Relaxed structures: Fm-3m TaC(100) on Pm-3m ScRh3(100)

8 cells of TaC(100) on 5 of ScRh3(100), with [010] along [012]; the film is strained by −2.4% and −2.4% in the plane and +0.7% along its normal. The learned potential PET-MAD placed the film on the substrate, for up to three pairs of terminations. DFT then relaxed up to 6 Å on each side of the interface, with the rest of the substrate held and the rest of the film rigid, and the same atoms of each slab alone.

The interface (48 C, 45 Rh, 15 Sc and 48 Ta atoms), relaxed in r2SCAN+rVV10:
156
Lattice="3.8909 7.7817 0 -7.7817 3.8909 0 0 0 38.4" pbc="T T F"
Sc -7.779 3.891 7.633
Sc -3.888 3.891 7.633
Sc 0.003 3.891 7.633
Sc -3.888 7.782 7.633
Sc 0.003 7.782 7.633
Rh -1.944 1.946 7.659
Rh -5.835 5.836 7.659
Rh -1.944 5.836 7.659
Rh 1.947 5.836 7.659
Rh -1.944 9.727 7.659
Rh -3.891 1.946 9.543
Rh 0 1.946 9.543
Rh -5.836 3.89 9.542
Rh -1.945 3.89 9.542
Rh 1.946 3.891 9.542
Rh -3.891 5.837 9.543
Rh 0 5.837 9.543
Rh -1.945 7.781 9.542
Rh 1.946 7.781 9.542
Rh -3.891 9.728 9.543
Sc -0.002 0.003 11.487
Rh -1.946 1.947 11.47
Sc -3.893 3.894 11.487
Sc -0.002 3.894 11.487
Rh -5.837 5.838 11.47
Rh -1.946 5.838 11.47
Rh 1.945 5.838 11.47
Sc -3.893 7.784 11.487
Sc -0.002 7.784 11.487
Rh -1.946 9.729 11.47
Rh -0.007 1.962 13.415
Rh -5.834 3.888 13.4
Rh -1.931 3.899 13.415
Rh 1.929 3.886 13.415
Rh -3.892 5.838 13.438
Rh 0.005 5.823 13.415
Rh -1.95 7.788 13.4
Rh 1.944 7.783 13.438
Rh -3.887 9.732 13.4
Rh -0.006 9.726 13.4
Rh -1.954 1.998 15.349
Sc -3.884 3.817 15.302
Sc -7.706 3.901 15.302
Rh -5.888 5.831 15.349
Rh -1.895 5.844 15.349
Rh 1.95 5.787 15.349
Sc -0.077 7.775 15.302
Sc -3.901 7.86 15.302
Sc -0.001 3.893 15.39
Rh -1.947 9.729 15.413
Rh -3.892 5.838 16.992
Rh 1.945 7.783 16.992
Rh -0.146 1.946 17.407
Rh -5.614 3.887 17.414
Rh -1.949 4.037 17.407
Rh 0.144 5.84 17.408
Rh -5.837 7.638 17.407
Rh -2.172 7.79 17.413
Rh -0.009 9.503 17.414
Rh -3.886 9.953 17.413
Ta -0.006 3.893 19.441
C -0.966 1.938 19.49
C -4.876 3.898 19.492
C -1.961 4.853 19.491
Ta -3.897 5.839 19.537
C 0.954 5.848 19.491
C -5.832 6.824 19.491
C -2.917 7.778 19.491
Ta 1.939 7.784 19.537
C -0.001 8.763 19.492
Ta -1.951 9.729 19.5
C -3.902 10.695 19.492
Ta -2.925 2.913 19.56
Ta -6.807 4.864 19.561
Ta -0.987 6.811 19.56
Ta -4.868 8.765 19.561
C -2.923 2.919 21.736
C -0.006 3.893 21.694
C -6.814 4.867 21.736
C -3.897 5.838 21.74
C -0.98 6.81 21.736
C 1.94 7.784 21.74
C -4.87 8.758 21.736
C -1.951 9.729 21.712
Ta -0.976 1.953 21.788
Ta -4.866 3.891 21.79
Ta -1.946 4.863 21.788
Ta 0.964 5.833 21.788
Ta -5.848 6.813 21.788
Ta -2.928 7.786 21.79
Ta -0.008 8.753 21.79
Ta -3.895 10.705 21.79
C -0.978 1.948 24.039
Ta -2.925 2.919 23.98
C -4.869 3.893 24.04
Ta -0.006 3.893 23.983
Ta -6.814 4.865 23.98
C -1.951 4.865 24.039
Ta -3.897 5.839 23.976
C 0.967 5.838 24.039
C -5.843 6.811 24.039
Ta -0.98 6.812 23.98
C -2.924 7.784 24.04
Ta 1.94 7.784 23.976
Ta -4.869 8.758 23.98
C -0.006 8.756 24.04
Ta -1.952 9.729 23.989
C -3.897 10.702 24.04
Ta -0.978 1.947 26.291
C -2.924 2.92 26.291
Ta -4.869 3.893 26.291
C -0.006 3.893 26.291
C -6.815 4.865 26.291
Ta -1.951 4.865 26.291
C -3.897 5.838 26.291
Ta 0.967 5.838 26.291
Ta -5.842 6.811 26.291
C -0.978 6.811 26.291
Ta -2.924 7.784 26.291
C 1.94 7.784 26.291
C -4.869 8.756 26.291
Ta -0.006 8.756 26.291
C -1.951 9.729 26.291
Ta -3.897 10.702 26.291
Ta -2.926 2.921 28.476
Ta -0.008 3.894 28.476
Ta -6.817 4.867 28.476
Ta -3.898 5.839 28.476
Ta -0.98 6.812 28.476
Ta 1.938 7.785 28.476
Ta -4.871 8.758 28.476
Ta -1.953 9.73 28.476
C -0.981 1.949 28.555
C -4.872 3.894 28.555
C -1.954 4.867 28.555
C 0.965 5.84 28.555
C -5.844 6.813 28.555
C -2.926 7.785 28.555
C -0.008 8.758 28.555
C -3.899 10.704 28.555
Ta -0.975 1.952 30.628
Ta -4.866 3.898 30.628
Ta -1.948 4.871 30.628
Ta 0.97 5.843 30.628
Ta -5.839 6.816 30.628
Ta -2.921 7.789 30.628
Ta -0.003 8.761 30.628
Ta -3.893 10.707 30.628
C -2.921 2.924 30.873
C -0.003 3.896 30.873
C -6.812 4.869 30.873
C -3.894 5.842 30.873
C -0.976 6.814 30.873
C 1.943 7.787 30.873
C -4.866 8.76 30.873
C -1.948 9.733 30.873

The strained slab of Fm-3m TaC(100) alone (48 C and 48 Ta atoms), relaxed in r2SCAN+rVV10:
96
Lattice="3.8909 7.7817 0 -7.7817 3.8909 0 0 0 25.6" pbc="T T F"
C -0.98 1.943 7.079
C -4.871 3.888 7.079
C -1.953 4.861 7.078
C 0.965 5.833 7.079
C -5.844 6.806 7.079
C -2.926 7.779 7.078
C -0.007 8.752 7.078
C -3.898 10.697 7.078
Ta -2.926 2.915 7.292
Ta -0.007 3.888 7.292
Ta -6.816 4.861 7.292
Ta -3.898 5.833 7.292
Ta -0.98 6.806 7.292
Ta 1.938 7.779 7.292
Ta -4.871 8.752 7.292
Ta -1.953 9.724 7.292
C -2.926 2.915 9.374
C -0.008 3.887 9.374
C -6.817 4.861 9.374
C -3.899 5.833 9.373
C -0.98 6.806 9.373
C 1.937 7.778 9.373
C -4.871 8.752 9.373
C -1.953 9.724 9.374
Ta -0.981 1.942 9.459
Ta -4.871 3.888 9.459
Ta -1.954 4.861 9.459
Ta 0.965 5.833 9.459
Ta -5.844 6.806 9.459
Ta -2.926 7.778 9.459
Ta -0.007 8.751 9.459
Ta -3.899 10.697 9.459
Ta -2.927 2.915 11.612
Ta -0.008 3.888 11.613
Ta -6.817 4.861 11.612
Ta -3.9 5.833 11.612
Ta -0.981 6.806 11.612
Ta 1.937 7.779 11.612
Ta -4.872 8.751 11.612
Ta -1.954 9.724 11.612
C -0.981 1.943 11.694
C -4.872 3.887 11.694
C -1.954 4.861 11.694
C 0.965 5.833 11.694
C -5.845 6.806 11.694
C -2.926 7.779 11.694
C -0.009 8.752 11.694
C -3.899 10.697 11.694
Ta -0.98 1.942 13.923
C -2.925 2.915 13.923
Ta -4.871 3.888 13.923
C -0.007 3.888 13.923
C -6.816 4.861 13.923
Ta -1.953 4.861 13.923
C -3.898 5.833 13.923
Ta 0.965 5.833 13.923
Ta -5.844 6.806 13.923
C -0.98 6.806 13.923
Ta -2.925 7.779 13.923
C 1.938 7.779 13.923
C -4.871 8.751 13.923
Ta -0.007 8.751 13.923
C -1.953 9.724 13.923
Ta -3.898 10.697 13.923
Ta -2.927 2.916 16.108
Ta -0.009 3.889 16.108
Ta -6.818 4.862 16.108
Ta -3.9 5.835 16.108
Ta -0.982 6.807 16.108
Ta 1.936 7.78 16.108
Ta -4.873 8.753 16.108
Ta -1.955 9.725 16.108
C -0.982 1.944 16.188
C -4.873 3.89 16.188
C -1.955 4.862 16.188
C 0.963 5.835 16.188
C -5.846 6.808 16.188
C -2.928 7.781 16.188
C -0.01 8.753 16.188
C -3.9 10.699 16.188
Ta -0.977 1.948 18.261
Ta -4.868 3.893 18.261
Ta -1.95 4.866 18.261
Ta 0.969 5.838 18.261
Ta -5.84 6.811 18.261
Ta -2.922 7.784 18.261
Ta -0.004 8.757 18.261
Ta -3.895 10.702 18.261
C -2.923 2.919 18.506
C -0.004 3.892 18.506
C -6.813 4.864 18.506
C -3.895 5.837 18.506
C -0.977 6.81 18.506
C 1.941 7.782 18.506
C -4.868 8.755 18.506
C -1.95 9.728 18.506

The interface (48 C, 45 Rh, 15 Sc and 48 Ta atoms), relaxed in r2SCAN+rVV10:
156
Lattice="3.8909 7.7817 0 -7.7817 3.8909 0 0 0 38.4" pbc="T T F"
Rh -3.889 1.945 7.61
Rh 0.002 1.945 7.61
Rh -5.834 3.884 7.611
Rh -1.943 3.884 7.611
Rh -3.889 5.836 7.61
Rh 0.002 5.836 7.61
Rh -5.834 7.775 7.611
Rh -1.943 7.775 7.611
Rh 1.948 7.775 7.611
Rh -3.889 9.727 7.61
Rh -1.945 1.944 9.437
Rh -5.835 5.835 9.437
Rh -1.944 5.835 9.437
Rh 1.946 5.835 9.437
Rh -1.945 9.726 9.437
Sc -7.779 3.893 9.462
Sc -3.889 3.893 9.462
Sc 0.002 3.893 9.462
Sc -3.889 7.784 9.462
Sc 0.002 7.784 9.462
Rh -3.889 1.944 11.383
Rh 0.001 1.944 11.383
Rh -5.836 3.887 11.383
Rh -1.945 3.887 11.383
Rh -3.889 5.835 11.383
Rh 0.001 5.835 11.383
Rh -5.836 7.778 11.383
Rh -1.945 7.778 11.383
Rh 1.946 7.778 11.383
Rh -3.889 9.726 11.383
Sc 0 0.017 13.334
Rh -1.954 1.937 13.32
Sc -3.871 3.889 13.334
Sc 0.001 3.888 13.329
Rh -5.83 5.824 13.32
Rh -1.949 5.842 13.32
Rh 1.955 5.838 13.32
Sc -3.909 7.778 13.334
Sc 0.002 7.76 13.334
Rh -1.944 9.724 13.275
Rh -5.79 3.846 15.246
Rh -1.989 7.821 15.246
Rh -0.041 9.679 15.246
Rh -3.848 9.769 15.246
Rh 0.044 1.973 15.297
Rh -1.913 3.845 15.297
Rh 1.915 3.931 15.297
Rh -3.889 5.833 15.261
Rh -0.042 5.802 15.297
Rh 1.947 7.779 15.261
Sc 0.078 0.159 17.056
Sc -3.728 3.812 17.055
Sc -0.075 7.616 17.055
Sc -4.052 7.855 17.056
Sc 0.001 3.887 17.175
Rh -2.048 1.779 17.264
Rh -5.672 5.731 17.263
Rh -2.108 5.936 17.264
Rh 2.049 5.997 17.263
Rh -1.945 9.724 17.477
C -3.891 5.833 18.641
C 1.946 7.778 18.642
C -2.926 2.927 19.397
C -6.821 4.851 19.398
C -0.959 6.814 19.396
C -4.854 8.738 19.398
C 0.001 3.887 19.537
C -1.945 9.723 19.491
Ta -0.927 1.92 19.622
Ta -1.967 4.815 19.622
Ta 0.929 5.854 19.622
Ta -5.814 6.849 19.622
Ta -4.918 3.932 19.658
Ta -2.862 7.733 19.659
Ta 0.045 8.806 19.658
Ta -3.935 10.641 19.658
C -0.975 1.942 21.788
Ta -2.925 2.922 21.779
C -4.869 3.889 21.788
Ta 0.001 3.887 21.824
Ta -6.816 4.852 21.779
C -1.944 4.863 21.788
C 0.977 5.833 21.787
C -5.835 6.802 21.788
Ta -0.964 6.813 21.779
C -2.91 7.777 21.789
Ta -4.855 8.743 21.779
C 0.002 8.758 21.788
Ta -1.944 9.724 21.826
C -3.891 10.69 21.789
Ta -3.89 5.833 21.906
Ta 1.947 7.778 21.906
Ta -0.954 1.943 24.012
Ta -4.88 3.896 23.995
Ta -1.943 4.843 24.012
Ta 0.956 5.831 24.012
Ta -5.837 6.823 24.012
Ta -2.9 7.769 23.995
Ta 0.01 8.768 23.995
Ta -3.899 10.679 23.996
C -2.915 2.917 24.063
C 0.001 3.887 24.101
C -6.81 4.862 24.063
C -3.89 5.833 24.058
C -0.969 6.803 24.063
C 1.947 7.778 24.058
C -4.865 8.748 24.063
C -1.944 9.723 24.059
C -0.971 1.942 26.315
Ta -2.917 2.914 26.315
C -4.862 3.887 26.315
Ta 0.001 3.887 26.315
Ta -6.808 4.86 26.315
C -1.944 4.86 26.315
Ta -3.889 5.832 26.315
C 0.974 5.832 26.315
C -5.835 6.805 26.315
Ta -0.971 6.805 26.315
C -2.917 7.778 26.315
Ta 1.947 7.778 26.315
Ta -4.862 8.751 26.315
C 0.002 8.751 26.315
Ta -1.944 9.723 26.315
C -3.889 10.696 26.315
Ta -0.973 1.943 28.5
Ta -4.864 3.888 28.5
Ta -1.946 4.861 28.5
Ta 0.972 5.834 28.5
Ta -5.837 6.806 28.5
Ta -2.919 7.779 28.5
Ta 0 8.752 28.5
Ta -3.891 10.697 28.5
C -2.919 2.916 28.579
C -0.001 3.889 28.579
C -6.81 4.862 28.579
C -3.892 5.834 28.579
C -0.974 6.807 28.579
C 1.945 7.78 28.579
C -4.864 8.753 28.579
C -1.946 9.725 28.579
Ta -2.914 2.92 30.652
Ta 0.005 3.892 30.652
Ta -6.804 4.865 30.652
Ta -3.886 5.838 30.652
Ta -0.968 6.81 30.652
Ta 1.95 7.783 30.652
Ta -4.859 8.756 30.652
Ta -1.941 9.729 30.652
C -0.968 1.945 30.897
C -4.859 3.891 30.897
C -1.941 4.864 30.897
C 0.977 5.836 30.897
C -5.832 6.809 30.897
C -2.914 7.782 30.897
C 0.004 8.754 30.897
C -3.886 10.7 30.897
